Relaxed crystal structures

Tl2Hg3Se3S (Cc), relaxed in r2SCAN+rVV10:
{"group": "Cc", "cell": {"a": 11.898, "b": 6.893, "c": 13.406, "beta": 117.14}, "sites": [["Hg", "4a", 0.002, 0.377, 0.25], ["Hg", "4a", 0.1476, 0.8724, 0.3452], ["Hg", "4a", 0.8354, 0.8655, 0.1524], ["Tl", "4a", 0.3622, 0.3331, 0.4519], ["Tl", "4a", 0.6298, 0.3506, 0.0548], ["Se", "4a", 0.0816, 0.6074, 0.4324], ["Se", "4a", 0.914, 0.6068, 0.0701], ["S", "4a", 0.1705, 0.1434, 0.2457], ["Se", "4a", 0.8255, 0.1469, 0.2649]]}

Tl2Hg3Se3S (C2), relaxed in r2SCAN+rVV10:
{"group": "C2", "cell": {"a": 11.913, "b": 6.923, "c": 13.33, "beta": 117.32}, "sites": [["Hg", "2a", 0, 0.385, 0], ["Hg", "2b", 0, 0.6086, 0.5], ["Hg", "4c", 0.1517, 0.8601, 0.0978], ["Hg", "4c", 0.8445, 0.1235, 0.4008], ["Tl", "4c", 0.3798, 0.3231, 0.2038], ["Tl", "4c", 0.6307, 0.6659, 0.2933], ["S", "4c", 0.086, 0.6029, 0.1772], ["Se", "4c", 0.1716, 0.1398, 0.9896], ["Se", "4c", 0.9155, 0.3849, 0.3153], ["Se", "4c", 0.8272, 0.8476, 0.5125]]}

Tl2Hg3Se3S (P-1), relaxed in r2SCAN+rVV10:
{"group": "P-1", "cell": {"a": 6.879, "b": 6.873, "c": 13.396, "alpha": 113.25, "beta": 113.15, "gamma": 60.16}, "sites": [["Hg", "2i", 0.6304, 0.384, 0.2475], ["Hg", "2i", 0.2806, 0.0282, 0.3461], ["Hg", "2i", 0.98, 0.7061, 0.1543], ["Tl", "2i", 0.0332, 0.7006, 0.4503], ["Tl", "2i", 0.2855, 0.9837, 0.0529], ["Se", "2i", 0.4755, 0.6916, 0.4291], ["Se", "2i", 0.3105, 0.5212, 0.0668], ["S", "2i", 0.0323, 0.3177, 0.244], ["Se", "2i", 0.6822, 0.9774, 0.2632]]}
